Relaxed structures: Fm-3m Cu(111) on I41md TaP(103)

9 cells of Cu(111) on 2 of TaP(103), with [1-32] along [010]; the film is strained by +2.4% and −1.5% in the plane and −0.1% along its normal. The learned potential PET-MAD placed the film on the substrate, for up to three pairs of terminations. DFT then relaxed up to 6 Å on each side of the interface, with the rest of the substrate held and the rest of the film rigid, and the same atoms of each slab alone.

The strained slab of Fm-3m Cu(111) alone (Cu54), relaxed in r2SCAN+rVV10:
54
Lattice="-6.6354 0 0 -1.6588 -7.5478 0 0 0 24" pbc="T T F"
Cu -5.601 -7.545 6.915
Cu -3.205 -6.705 6.914
Cu -7.444 -5.867 6.914
Cu -5.048 -5.028 6.914
Cu -2.651 -4.189 6.914
Cu -6.891 -3.351 6.914
Cu -4.495 -2.512 6.914
Cu -2.099 -1.674 6.915
Cu -6.338 -0.835 6.914
Cu -7.057 -7.284 8.934
Cu -4.661 -6.445 8.934
Cu -2.265 -5.606 8.934
Cu -6.504 -4.768 8.934
Cu -4.108 -3.929 8.934
Cu -1.711 -3.091 8.935
Cu -5.951 -2.251 8.934
Cu -3.554 -1.413 8.935
Cu -1.159 -0.574 8.935
Cu -1.888 -7.016 10.977
Cu -6.128 -6.177 10.976
Cu -3.732 -5.338 10.976
Cu -1.336 -4.5 10.977
Cu -5.576 -3.661 10.976
Cu -3.179 -2.823 10.976
Cu -0.783 -1.984 10.976
Cu -5.022 -1.145 10.977
Cu -2.626 -0.306 10.977
Cu -3.347 -6.744 13.015
Cu -7.587 -5.905 13.015
Cu -5.191 -5.067 13.015
Cu -2.794 -4.228 13.015
Cu -7.034 -3.389 13.015
Cu -4.638 -2.551 13.015
Cu -2.241 -1.712 13.015
Cu -6.481 -0.874 13.015
Cu -4.085 -0.035 13.015
Cu -7.182 -7.31 15.042
Cu -4.785 -6.471 15.042
Cu -2.389 -5.633 15.042
Cu -6.629 -4.794 15.042
Cu -4.232 -3.955 15.042
Cu -1.836 -3.117 15.042
Cu -6.076 -2.278 15.042
Cu -3.68 -1.439 15.042
Cu -1.283 -0.601 15.042
Cu -1.988 -7.041 17.06
Cu -6.227 -6.202 17.06
Cu -3.831 -5.364 17.06
Cu -1.435 -4.525 17.06
Cu -5.674 -3.686 17.06
Cu -3.278 -2.848 17.06
Cu -0.882 -2.009 17.06
Cu -5.121 -1.17 17.06
Cu -2.725 -0.332 17.06
